Relaxed structures from a DFT study of Hf on Al's site in AlN (P63mc)

They can include metastable forms and reference structures, such as a clean host or a free molecule. Learned potentials proposed many of the starting structures, and made any amorphous part.

A periodic cell (Al149HfN150, charge +1), relaxed in HSE06:
300
Lattice="15.5237 0 0 -7.7618 13.4439 0 0 0 14.9044" pbc="T T T"
Al 0.008 1.798 -0.001
Al 9.278 1.856 0.003
Al 12.454 1.856 0.003
Al -1.543 4.496 0.001
Al 7.751 4.496 0.001
Al -0.008 7.155 0.001
Al 3.104 7.16 -0.001
Al 6.216 7.155 0.001
Al 1.515 9.796 0.003
Al 4.693 9.796 0.003
Al -6.193 12.549 0.001
Al -3.123 12.549 0.001
Al -0.073 12.548 0.003
Al 6.281 12.548 0.003
N -0.002 1.792 1.896
N 3.104 1.793 1.895
N 6.21 1.792 1.896
N 9.314 1.794 1.896
N 12.418 1.794 1.896
N -1.551 4.482 1.898
N 1.552 4.481 1.895
N 4.656 4.481 1.896
N 7.76 4.482 1.898
N 10.866 4.481 1.896
N -3.105 7.17 1.896
N 0 7.168 1.898
N 3.104 7.172 1.896
N 6.209 7.169 1.898
N 9.313 7.17 1.896
N -4.658 9.86 1.896
N -1.553 9.859 1.897
N 1.55 9.859 1.896
N 4.658 9.859 1.896
N 7.761 9.859 1.896
N -6.209 12.549 1.898
N -3.107 12.549 1.898
N -0.002 12.546 1.896
N 6.21 12.546 1.896
N 3.104 12.548 1.964
Al 1.554 0.898 2.485
Al 4.654 0.898 2.485
Al 7.757 0.899 2.491
Al 10.866 0.934 2.525
Al 13.975 0.899 2.491
Al 0.001 3.586 2.485
Al 3.104 3.585 2.483
Al 6.207 3.586 2.485
Al 9.311 3.595 2.49
Al 12.421 3.595 2.49
Al -1.554 6.275 2.486
Al 1.552 6.272 2.485
Al 4.656 6.272 2.485
Al 7.762 6.275 2.486
Al 10.866 6.277 2.483
Al -3.108 8.961 2.483
Al -0.008 8.956 2.49
Al 3.104 8.958 2.491
Al 6.216 8.956 2.49
Al 9.316 8.961 2.484
Al -1.563 11.648 2.49
Al 1.519 11.633 2.525
Al 4.689 11.633 2.525
Al 7.771 11.648 2.49
Al -4.658 11.65 2.486
N 1.551 0.897 4.38
N 4.657 0.897 4.38
N 7.764 0.895 4.386
N 10.866 0.901 4.402
N 13.968 0.895 4.387
N -0.001 3.585 4.38
N 3.104 3.585 4.38
N 6.209 3.585 4.38
N 9.314 3.584 4.385
N 12.418 3.584 4.385
N -1.553 6.274 4.382
N 1.552 6.274 4.38
N 4.656 6.274 4.38
N 7.761 6.274 4.382
N 10.866 6.274 4.38
N -3.105 8.963 4.38
N 0.001 8.963 4.385
N 3.104 8.966 4.387
N 6.208 8.963 4.385
N 9.313 8.963 4.38
N 1.548 11.649 4.402
N 4.66 11.649 4.402
N -4.658 11.651 4.382
N -1.552 11.652 4.385
N 7.76 11.652 4.385
Al 0.002 1.794 4.969
Al 3.104 1.794 4.967
Al 6.206 1.794 4.969
Al 9.309 1.797 4.984
Al 12.423 1.797 4.984
Al -1.551 4.483 4.969
Al 1.553 4.481 4.967
Al 4.656 4.481 4.967
Al 7.759 4.483 4.969
Al 10.866 4.484 4.97
Al -3.106 7.171 4.967
Al -0.001 7.168 4.969
Al 3.104 7.167 4.969
Al 6.209 7.168 4.969
Al 9.314 7.171 4.967
Al -4.658 9.858 4.967
Al -1.555 9.858 4.97
Al 1.55 9.853 4.984
Al 4.658 9.853 4.984
Al 7.763 9.858 4.97
Al -6.208 12.549 4.969
Al -3.108 12.549 4.969
Al -0.007 12.549 4.984
Al 3.104 12.548 4.984
Al 6.215 12.549 4.984
N 0 1.793 6.864
N 3.104 1.793 6.864
N 6.208 1.793 6.864
N 9.315 1.792 6.879
N 12.417 1.792 6.879
N -1.552 4.481 6.864
N 1.552 4.481 6.864
N 4.656 4.481 6.864
N 7.76 4.481 6.864
N 10.866 4.483 6.865
N -3.106 7.17 6.864
N 0 7.17 6.864
N 3.104 7.169 6.864
N 6.208 7.17 6.864
N 9.314 7.17 6.864
N -4.658 9.859 6.864
N -1.554 9.858 6.865
N 1.552 9.86 6.879
N 4.657 9.86 6.879
N 7.762 9.859 6.865
N -6.21 12.549 6.864
N -3.106 12.549 6.864
N 0 12.547 6.879
N 3.104 12.548 6.881
N 6.208 12.547 6.879
Al 4.655 0.897 7.45
Al 3.104 3.585 7.45
Al 6.207 3.586 7.45
Al -1.554 6.274 7.449
Al 7.762 6.274 7.449
Al -4.658 11.651 7.449
Al 1.553 0.897 7.45
Al 7.756 0.899 7.454
Al 10.866 0.896 7.466
Al 13.976 0.899 7.454
Al 0.001 3.586 7.45
Al 9.313 3.591 7.452
Al 12.419 3.591 7.452
Al 1.552 6.272 7.45
Al 4.657 6.272 7.45
Al 10.866 6.276 7.45
Al -3.107 8.962 7.45
Al -0.005 8.959 7.452
Al 3.104 8.957 7.454
Al 6.213 8.959 7.452
Al 9.315 8.962 7.45
Al -1.558 11.649 7.452
Al 7.766 11.649 7.452
Al 1.552 11.652 7.466
Al 4.656 11.652 7.466
N 1.553 0.897 9.348
N 4.655 0.897 9.347
N 7.756 0.899 9.349
N 13.976 0.899 9.349
N 0 3.586 9.348
N 3.104 3.585 9.348
N 6.208 3.586 9.347
N 9.313 3.591 9.347
N 12.419 3.591 9.347
N -1.554 6.275 9.346
N 1.552 6.273 9.348
N 4.657 6.273 9.348
N 7.762 6.275 9.345
N 10.866 6.275 9.347
N -3.107 8.962 9.347
N -0.005 8.96 9.347
N 3.104 8.957 9.349
N 6.213 8.96 9.347
N 9.315 8.962 9.347
N -1.558 11.649 9.347
N 7.766 11.649 9.347
N -4.658 11.65 9.345
N 10.866 0.893 9.375
N 1.554 11.653 9.375
N 4.654 11.653 9.375
Al 0.005 1.796 9.934
Al 3.104 1.794 9.933
Al 6.203 1.796 9.934
Al 9.302 1.803 9.924
Al 12.43 1.803 9.924
Al -1.55 4.485 9.931
Al 1.553 4.481 9.933
Al 4.655 4.481 9.933
Al 7.758 4.485 9.931
Al 10.866 4.486 9.932
Al -3.106 7.17 9.932
Al -0.002 7.166 9.931
Al 3.104 7.163 9.934
Al 6.21 7.166 9.931
Al 9.314 7.17 9.932
Al 1.549 9.844 9.924
Al 4.659 9.844 9.924
Al -4.658 9.859 9.932
Al -1.557 9.857 9.932
Al 7.765 9.857 9.932
Al -6.206 12.549 9.931
Al -3.11 12.549 9.931
Al -0.015 12.553 9.924
Al 6.223 12.553 9.924
Al 3.104 12.548 9.958
N 0.003 1.795 11.834
N 3.104 1.794 11.832
N 6.205 1.795 11.834
N 9.298 1.807 11.822
N 12.434 1.807 11.822
N -1.548 4.485 11.828
N 1.553 4.481 11.832
N 4.655 4.481 11.832
N 7.756 4.485 11.828
N 10.866 4.484 11.831
N -3.105 7.17 11.83
N -0.001 7.164 11.828
N 3.104 7.166 11.834
N 6.209 7.164 11.828
N 9.313 7.17 11.83
N 1.547 9.839 11.822
N 4.661 9.839 11.822
N -4.658 9.859 11.83
N -1.555 9.858 11.831
N 7.763 9.858 11.831
N -6.205 12.551 11.828
N -3.111 12.55 11.828
N -0.02 12.554 11.822
N 6.228 12.554 11.822
N 3.104 12.548 11.916
Al 1.556 0.897 12.416
Al 4.653 0.897 12.416
Al 7.753 0.901 12.411
Al 13.979 0.901 12.411
Al 10.866 0.956 12.361
Al 0.002 3.588 12.416
Al 3.104 3.585 12.416
Al 6.206 3.588 12.416
Al 9.307 3.602 12.412
Al 12.425 3.602 12.412
Al -1.554 6.275 12.415
Al 1.55 6.27 12.416
Al 4.658 6.27 12.416
Al 7.762 6.275 12.415
Al 10.866 6.278 12.416
Al -0.012 8.949 12.412
Al 6.22 8.949 12.412
Al -3.109 8.961 12.416
Al 3.104 8.953 12.411
Al 9.317 8.961 12.416
Al -1.571 11.649 12.412
Al 1.5 11.622 12.361
Al 4.708 11.622 12.361
Al 7.779 11.649 12.412
Al -4.658 11.651 12.415
N 1.553 0.896 14.316
N 4.655 0.896 14.316
N 7.766 0.894 14.317
N 13.966 0.894 14.318
N 10.866 1.045 14.27
N 0 3.586 14.316
N 3.104 3.585 14.315
N 6.209 3.586 14.316
N 9.303 3.618 14.312
N 12.429 3.617 14.312
N -1.556 6.275 14.314
N 1.551 6.273 14.316
N 4.657 6.273 14.316
N 7.764 6.276 14.314
N 10.866 6.28 14.314
N -0.023 8.937 14.312
N 6.231 8.937 14.312
N -3.111 8.96 14.314
N 3.104 8.968 14.318
N 9.319 8.96 14.314
N -4.658 11.649 14.314
N -1.586 11.645 14.312
N 1.423 11.577 14.27
N 4.785 11.577 14.27
N 7.794 11.645 14.312
Hf 3.104 12.548 14.825
Al 3.104 1.796 14.903
Al 6.2 1.798 14.903
Al 1.554 4.48 14.903
Al 4.654 4.48 14.903
Al 10.866 4.497 14.902
Al -3.107 7.171 14.902
Al 9.315 7.171 14.902
Al -4.658 9.858 14.902
Al -1.566 9.851 14.902
Al 7.774 9.851 14.902

A periodic cell (Al149HfN150, net moment 1 μB), relaxed in HSE06:
300
Lattice="15.5237 0 0 -7.7618 13.4439 0 0 0 14.9044" pbc="T T T"
Al -0.001 1.789 0.001
Al 3.107 1.79 0.001
Al 12.415 1.79 0.001
Al -1.559 4.47 0
Al 1.557 4.47 0
Al 4.659 4.479 -0.001
Al 10.864 4.479 -0.001
Al -6.208 12.548 0.001
Al 6.207 12.548 0.001
Al -3.099 12.553 0.012
Al 3.098 12.553 0.013
N -1.744 9.923 1.78
N 1.743 9.923 1.78
N -0.001 1.786 1.898
N 3.108 1.786 1.898
N 6.206 1.805 1.896
N 9.317 1.805 1.896
N 12.415 1.786 1.898
N -1.567 4.45 1.896
N 1.566 4.45 1.896
N 4.658 4.481 1.898
N 7.761 4.484 1.896
N 10.865 4.481 1.898
N -0.001 7.033 1.879
N -3.107 7.165 1.895
N 3.106 7.165 1.895
N 6.211 7.17 1.897
N 9.311 7.17 1.897
N -4.701 9.862 1.89
N 4.7 9.862 1.89
N 7.761 9.861 1.895
N -6.209 12.549 1.898
N 6.207 12.549 1.898
N -3.092 12.556 1.91
N -0.001 12.598 1.858
N 3.091 12.556 1.91
Hf -0.001 9.09 2.391
Al 1.554 0.894 2.484
Al 4.662 0.896 2.487
Al 7.761 0.917 2.476
Al 10.861 0.896 2.487
Al 13.968 0.894 2.484
Al -0.001 3.576 2.483
Al 3.115 3.57 2.486
Al 6.21 3.59 2.484
Al 9.312 3.59 2.484
Al 12.408 3.57 2.486
Al -1.571 6.227 2.491
Al 1.57 6.227 2.491
Al 4.662 6.269 2.483
Al 7.761 6.272 2.483
Al 10.861 6.269 2.483
Al -3.179 8.959 2.474
Al 3.177 8.959 2.474
Al 6.226 8.962 2.486
Al 9.296 8.962 2.486
Al -4.649 11.657 2.482
Al -1.508 11.658 2.517
Al 1.507 11.658 2.517
Al 4.648 11.657 2.482
Al 7.761 11.653 2.481
N 1.552 0.897 4.383
N 4.655 0.904 4.387
N 7.761 0.9 4.38
N 10.868 0.904 4.387
N 13.97 0.897 4.383
N -0.001 3.583 4.383
N 3.107 3.583 4.384
N 6.209 3.589 4.382
N 9.313 3.589 4.382
N 12.415 3.583 4.384
N -1.557 6.263 4.388
N 1.556 6.263 4.388
N 4.655 6.277 4.382
N 7.761 6.275 4.381
N 10.867 6.277 4.382
N -3.101 8.968 4.374
N 3.1 8.968 4.374
N 6.21 8.963 4.384
N 9.313 8.963 4.384
N -4.66 11.653 4.384
N -1.569 11.671 4.422
N 1.567 11.671 4.423
N 4.659 11.653 4.384
N 7.761 11.651 4.38
N -0.001 8.93 4.488
Al -0.001 1.79 4.968
Al 3.103 1.793 4.97
Al 6.209 1.795 4.968
Al 9.313 1.795 4.968
Al 12.419 1.793 4.97
Al -1.556 4.471 4.974
Al 1.555 4.471 4.974
Al 4.657 4.482 4.968
Al 7.761 4.483 4.968
Al 10.866 4.482 4.968
Al -0.001 7.131 5.002
Al -3.103 7.173 4.97
Al 3.102 7.173 4.97
Al 6.209 7.171 4.968
Al 9.313 7.171 4.968
Al -4.659 9.863 4.969
Al -1.559 9.879 4.999
Al 1.557 9.879 4.999
Al 4.658 9.863 4.969
Al 7.761 9.861 4.97
Al -6.212 12.548 4.966
Al 6.211 12.548 4.966
Al -3.117 12.56 4.98
Al -0.001 12.552 4.983
Al 3.116 12.56 4.98
N -0.001 1.792 6.866
N 3.102 1.794 6.867
N 6.208 1.796 6.866
N 9.314 1.796 6.866
N 12.42 1.794 6.867
N -1.554 4.478 6.871
N 1.553 4.478 6.871
N 4.656 4.483 6.866
N 7.761 4.483 6.865
N 10.867 4.483 6.866
N -3.104 7.172 6.869
N -0.001 7.153 6.893
N 3.102 7.172 6.869
N 6.209 7.171 6.864
N 9.313 7.171 6.864
N -4.658 9.859 6.867
N -1.56 9.862 6.889
N 1.559 9.862 6.889
N 4.656 9.859 6.867
N 7.761 9.861 6.866
N -6.212 12.549 6.864
N 6.211 12.549 6.864
N -3.113 12.554 6.879
N -0.001 12.552 6.881
N 3.112 12.554 6.879
Al 4.658 6.274 7.45
Al 10.865 6.274 7.45
Al 6.21 8.963 7.45
Al 9.312 8.963 7.45
Al 1.551 0.896 7.452
Al 4.655 0.902 7.454
Al 7.761 0.903 7.453
Al 10.868 0.902 7.454
Al 13.971 0.896 7.452
Al -0.001 3.582 7.455
Al 3.105 3.584 7.454
Al 6.209 3.587 7.45
Al 9.313 3.587 7.45
Al 12.417 3.584 7.454
Al -1.556 6.267 7.464
Al 1.555 6.267 7.464
Al 7.761 6.275 7.451
Al -3.109 8.963 7.463
Al -0.001 8.958 7.452
Al 3.108 8.963 7.463
Al -4.662 11.654 7.453
Al -1.558 11.658 7.459
Al 1.556 11.658 7.459
Al 4.661 11.654 7.453
Al 7.761 11.653 7.452
N 4.656 0.901 9.349
N 7.761 0.903 9.348
N 10.867 0.901 9.349
N 6.209 3.588 9.347
N 9.313 3.588 9.347
N 4.659 6.273 9.346
N 7.761 6.275 9.348
N 10.864 6.273 9.346
N 6.211 8.962 9.346
N 9.312 8.962 9.346
N -4.662 11.653 9.348
N 4.661 11.653 9.348
N 7.761 11.653 9.349
N 1.551 0.897 9.35
N 13.971 0.897 9.35
N -0.001 3.584 9.352
N 3.105 3.585 9.351
N 12.418 3.585 9.351
N -1.554 6.271 9.36
N 1.553 6.271 9.36
N -3.108 8.962 9.36
N -0.001 8.961 9.356
N 3.106 8.962 9.36
N -1.555 11.652 9.357
N 1.554 11.652 9.357
Al -0.001 1.791 9.937
Al 3.104 1.793 9.937
Al 6.207 1.796 9.933
Al 9.315 1.796 9.933
Al 12.419 1.793 9.937
Al -1.553 4.477 9.938
Al 1.552 4.477 9.938
Al 4.657 4.482 9.935
Al 7.761 4.482 9.934
Al 10.865 4.482 9.935
Al -3.109 7.166 9.934
Al -0.001 7.17 9.941
Al 3.108 7.166 9.934
Al 6.21 7.17 9.933
Al 9.313 7.17 9.933
Al -4.664 9.862 9.932
Al -1.551 9.858 9.939
Al 1.55 9.858 9.939
Al 4.663 9.862 9.932
Al 7.761 9.86 9.933
Al -6.212 12.549 9.937
Al 6.21 12.549 9.937
Al -3.111 12.552 9.929
Al -0.001 12.555 9.926
Al 3.11 12.552 9.929
N -0.001 1.791 11.835
N 3.103 1.792 11.833
N 6.205 1.796 11.828
N 9.317 1.796 11.828
N 12.419 1.792 11.833
N -1.553 4.477 11.834
N 1.552 4.477 11.834
N 4.657 4.481 11.832
N 7.761 4.482 11.831
N 10.865 4.481 11.832
N -3.11 7.163 11.826
N -0.001 7.172 11.848
N 3.108 7.163 11.826
N 6.21 7.17 11.83
N 9.313 7.17 11.83
N -4.666 9.864 11.825
N -1.552 9.856 11.847
N 1.55 9.856 11.847
N 4.665 9.864 11.825
N 7.761 9.861 11.829
N -6.211 12.549 11.835
N 6.21 12.549 11.835
N -3.112 12.553 11.823
N -0.001 12.558 11.818
N 3.111 12.553 11.823
Al 1.552 0.896 12.421
Al 4.656 0.898 12.419
Al 7.761 0.906 12.409
Al 10.866 0.898 12.419
Al 13.971 0.896 12.421
Al -0.001 3.582 12.421
Al 3.106 3.583 12.419
Al 6.209 3.586 12.418
Al 9.313 3.586 12.418
Al 12.416 3.583 12.419
Al -1.56 6.268 12.413
Al 1.558 6.268 12.413
Al 4.661 6.271 12.418
Al 7.761 6.274 12.417
Al 10.862 6.271 12.418
Al -3.123 8.955 12.394
Al -0.001 8.961 12.436
Al 3.121 8.955 12.394
Al 6.213 8.963 12.415
Al 9.31 8.963 12.415
Al -4.658 11.655 12.419
Al -1.555 11.668 12.395
Al 1.554 11.668 12.395
Al 4.656 11.655 12.419
Al 7.761 11.652 12.42
N 1.553 0.896 14.318
N 4.658 0.898 14.316
N 7.761 0.913 14.3
N 10.865 0.898 14.316
N 13.97 0.896 14.318
N -0.001 3.583 14.319
N 3.109 3.581 14.315
N 6.209 3.588 14.315
N 9.313 3.588 14.315
N 12.414 3.581 14.315
N -1.564 6.264 14.309
N 1.562 6.264 14.309
N 4.661 6.27 14.316
N 7.761 6.273 14.315
N 10.861 6.27 14.316
N -3.139 8.948 14.28
N 3.138 8.948 14.279
N 6.216 8.96 14.31
N 9.306 8.96 14.31
N -4.653 11.654 14.319
N -1.554 11.674 14.281
N 1.553 11.674 14.281
N 4.652 11.654 14.319
N 7.761 11.652 14.318
N -0.001 8.966 14.383
Al -1.617 9.886 14.817
Al 1.616 9.886 14.817
Al 6.209 1.796 14.902
Al 9.313 1.796 14.902
Al 7.761 4.482 14.902
Al -0.001 7.123 14.887
Al -3.112 7.167 14.896
Al 3.111 7.167 14.896
Al 6.211 7.17 14.901
Al 9.311 7.17 14.901
Al -4.673 9.86 14.897
Al 4.672 9.86 14.897
Al 7.761 9.86 14.902
Al -0.001 12.566 14.881

A periodic cell (Al149HfN150, charge -1, net moment 2 μB), relaxed in HSE06:
300
Lattice="15.5237 0 0 -7.7618 13.4439 0 0 0 14.9044" pbc="T T T"
Al 12.399 1.722 0.002
Al 3.12 1.794 0.001
Al 6.201 1.796 0.002
Al 9.269 1.818 0.005
Al 0.083 1.88 0.015
Al 1.571 4.505 0.008
Al 4.661 4.479 0.003
Al 7.755 4.487 0.002
Al 10.864 4.473 0.003
Al 3.093 7.142 0.008
Al -3.105 7.166 -0.001
Al 6.216 7.157 0.001
Al 9.321 7.155 0.002
Al 4.623 9.743 0.015
Al 7.787 9.833 -0.001
Al -1.549 9.861 -0.001
Al -6.175 12.538 -0.001
Al -3.088 12.549 0.002
Al 0.006 12.554 0.002
Al 3.155 12.6 0.002
N 0.011 1.805 1.911
N 3.107 1.795 1.902
N 6.203 1.796 1.902
N 9.299 1.801 1.908
N 12.406 1.816 1.924
N -1.551 4.485 1.901
N 1.558 4.486 1.907
N 4.657 4.481 1.902
N 7.756 4.485 1.902
N 10.858 4.489 1.904
N -3.106 7.171 1.899
N 0 7.17 1.899
N 3.103 7.162 1.907
N 6.209 7.167 1.902
N 9.313 7.168 1.902
N 4.652 9.843 1.911
N -4.657 9.859 1.898
N -1.554 9.859 1.899
N 1.55 9.856 1.901
N 7.764 9.851 1.9
N -6.202 12.549 1.9
N -3.104 12.55 1.902
N 3.078 12.547 1.924
N -0.011 12.551 1.904
N 6.21 12.547 1.968
Al 1.552 0.896 2.488
Al 4.656 0.897 2.487
Al 7.757 0.897 2.487
Al 10.864 0.898 2.48
Al 13.955 0.904 2.484
Al 0 3.593 2.492
Al 3.106 3.586 2.488
Al 6.208 3.586 2.487
Al 9.311 3.589 2.487
Al 12.414 3.594 2.484
Al -1.553 6.274 2.48
Al 1.55 6.275 2.491
Al 4.657 6.273 2.488
Al 7.761 6.274 2.487
Al 10.865 6.275 2.485
Al -3.105 8.963 2.482
Al -0.001 8.963 2.48
Al 3.098 8.959 2.492
Al 6.21 8.963 2.488
Al 9.315 8.961 2.484
Al -4.656 11.651 2.484
Al -1.555 11.652 2.485
Al 1.542 11.651 2.484
Al 4.642 11.661 2.484
Al 7.763 11.651 2.478
N 1.554 0.896 4.388
N 4.656 0.896 4.384
N 7.756 0.897 4.385
N 10.861 0.899 4.387
N 13.973 0.907 4.39
N 0.001 3.591 4.389
N 3.105 3.586 4.385
N 6.208 3.586 4.385
N 9.311 3.59 4.385
N 12.417 3.596 4.388
N -1.553 6.278 4.38
N 1.55 6.275 4.388
N 4.657 6.273 4.385
N 7.761 6.274 4.384
N 10.866 6.278 4.384
N -3.105 8.963 4.382
N -0.004 8.961 4.38
N 3.1 8.959 4.389
N 6.21 8.961 4.388
N 9.315 8.961 4.383
N -1.557 11.65 4.384
N 1.542 11.647 4.388
N 4.648 11.645 4.39
N 7.771 11.646 4.387
N -4.656 11.651 4.383
Al 6.208 12.548 4.946
Al -0.002 1.795 4.968
Al 3.105 1.793 4.968
Al 6.208 1.793 4.969
Al 9.311 1.794 4.963
Al 12.417 1.798 4.961
Al -1.554 4.486 4.967
Al 1.553 4.483 4.97
Al 4.657 4.481 4.97
Al 7.76 4.482 4.969
Al 10.864 4.485 4.967
Al -3.105 7.171 4.967
Al -0.003 7.172 4.969
Al 3.103 7.169 4.97
Al 6.209 7.17 4.968
Al 9.314 7.171 4.968
Al -4.657 9.859 4.967
Al -1.554 9.858 4.967
Al 1.547 9.858 4.967
Al 4.654 9.859 4.968
Al 7.764 9.86 4.969
Al -6.21 12.545 4.969
Al -3.106 12.547 4.968
Al -0.004 12.547 4.967
Al 3.099 12.546 4.961
N 0 1.794 6.868
N 3.107 1.794 6.864
N 6.207 1.794 6.866
N 9.309 1.796 6.86
N 12.42 1.795 6.863
N -1.552 4.486 6.862
N 1.554 4.483 6.866
N 4.657 4.481 6.867
N 7.759 4.482 6.866
N 10.863 4.484 6.863
N -3.105 7.171 6.866
N -0.002 7.171 6.867
N 3.104 7.168 6.866
N 6.209 7.167 6.864
N 9.314 7.17 6.865
N -4.656 9.858 6.864
N -1.553 9.858 6.866
N 1.548 9.856 6.863
N 4.656 9.858 6.868
N 7.763 9.858 6.867
N -6.208 12.547 6.867
N -3.105 12.548 6.865
N -0.004 12.549 6.863
N 3.103 12.546 6.863
N 6.21 12.547 6.855
Al 1.554 0.897 7.445
Al 7.761 0.896 7.449
Al 10.863 0.898 7.438
Al 13.97 0.891 7.449
Al -0.002 3.588 7.447
Al 9.313 3.586 7.449
Al 12.418 3.589 7.443
Al 3.101 8.962 7.447
Al 6.21 8.96 7.445
Al 1.549 11.65 7.443
Al 4.66 11.655 7.449
Al 4.657 0.896 7.452
Al 3.105 3.585 7.452
Al 6.209 3.585 7.453
Al -1.553 6.274 7.455
Al 1.551 6.275 7.452
Al 4.657 6.274 7.452
Al 7.761 6.274 7.452
Al 10.866 6.274 7.452
Al -3.104 8.962 7.453
Al -0.001 8.963 7.455
Al 9.316 8.962 7.45
Al -4.656 11.65 7.45
Al -1.552 11.651 7.452
Al 7.758 11.653 7.45
N 1.559 0.897 9.336
N 4.658 0.896 9.348
N 7.759 0.895 9.344
N 10.86 0.9 9.327
N -0.001 3.592 9.34
N 3.105 3.586 9.347
N 6.209 3.585 9.349
N 9.314 3.588 9.344
N 12.419 3.593 9.335
N 1.551 6.275 9.347
N 4.657 6.273 9.347
N 7.762 6.273 9.348
N 10.868 6.274 9.348
N 3.098 8.96 9.34
N 6.212 8.956 9.336
N 9.319 8.96 9.345
N -4.652 11.648 9.345
N 1.545 11.647 9.335
N -1.552 11.65 9.348
N 13.971 0.889 9.354
N -1.552 6.274 9.352
N -3.103 8.962 9.351
N -0.001 8.962 9.352
N 4.663 11.655 9.354
N 7.762 11.651 9.353
Al 0.007 1.797 9.92
Al 3.106 1.793 9.936
Al 6.211 1.792 9.936
Al 9.313 1.793 9.933
Al 12.409 1.799 9.916
Al -1.555 4.479 9.939
Al 1.552 4.482 9.934
Al 4.657 4.481 9.937
Al 7.763 4.48 9.936
Al 10.867 4.48 9.937
Al -3.105 7.169 9.939
Al 0 7.17 9.94
Al 3.104 7.17 9.934
Al 6.209 7.169 9.936
Al 9.316 7.168 9.936
Al -4.656 9.858 9.937
Al -1.552 9.859 9.939
Al 1.553 9.862 9.939
Al 4.656 9.85 9.92
Al 7.762 9.851 9.926
Al -3.102 12.547 9.936
Al 0.002 12.548 9.937
Al -6.202 12.551 9.926
Al 3.094 12.553 9.916
Al 6.214 12.545 9.966
N 0.017 1.807 11.798
N 3.109 1.795 11.831
N 6.209 1.794 11.831
N 9.309 1.796 11.819
N 12.397 1.817 11.793
N -1.554 4.48 11.837
N 1.558 4.485 11.827
N 4.658 4.481 11.833
N 7.76 4.481 11.831
N 10.863 4.483 11.832
N -3.105 7.169 11.836
N -0.001 7.17 11.837
N 3.104 7.164 11.827
N 6.209 7.165 11.831
N 9.317 7.163 11.831
N 4.653 9.837 11.798
N 7.767 9.834 11.815
N -4.655 9.858 11.834
N -1.552 9.859 11.836
N 1.553 9.861 11.837
N -3.097 12.549 11.831
N -0.003 12.549 11.832
N -6.186 12.555 11.815
N 3.072 12.554 11.793
N 6.231 12.535 11.898
Al 1.549 0.9 12.415
Al 4.659 0.897 12.419
Al 7.766 0.899 12.421
Al 10.877 0.89 12.426
Al 13.949 0.955 12.388
Al 0.005 3.588 12.422
Al 3.105 3.586 12.42
Al 6.21 3.584 12.419
Al 9.314 3.58 12.421
Al 12.412 3.582 12.437
Al -1.552 6.27 12.426
Al 1.553 6.273 12.42
Al 4.656 6.273 12.42
Al 7.762 6.271 12.419
Al 10.867 6.268 12.424
Al -3.102 8.961 12.424
Al 0.003 8.964 12.426
Al 3.105 8.956 12.422
Al 6.204 8.963 12.415
Al 9.319 8.952 12.422
Al 4.595 11.641 12.388
Al 7.815 11.621 12.401
Al -4.646 11.653 12.422
Al -1.548 11.653 12.424
Al 1.551 11.658 12.437
N 14.084 1.188 14.232
N 4.461 11.408 14.233
N 1.58 0.899 14.317
N 4.661 0.897 14.318
N 7.734 0.902 14.319
N 10.766 0.954 14.294
N 0.04 3.649 14.317
N 3.112 3.588 14.321
N 6.207 3.587 14.319
N 9.295 3.606 14.319
N 12.4 3.582 14.33
N -1.554 6.273 14.322
N 1.55 6.275 14.316
N 4.658 6.266 14.321
N 7.763 6.27 14.318
N 10.87 6.268 14.32
N 3.069 8.896 14.317
N 6.221 8.937 14.318
N 9.335 8.932 14.317
N -3.099 8.959 14.32
N 0 8.965 14.322
N -4.62 11.649 14.317
N 7.902 11.57 14.27
N -1.546 11.651 14.32
N 1.546 11.669 14.33
Hf 6.047 12.641 14.689
Al -1.56 4.467 14.9
Al -0.001 7.17 14.903
Al -4.653 9.856 14.901
Al 1.561 9.872 14.9
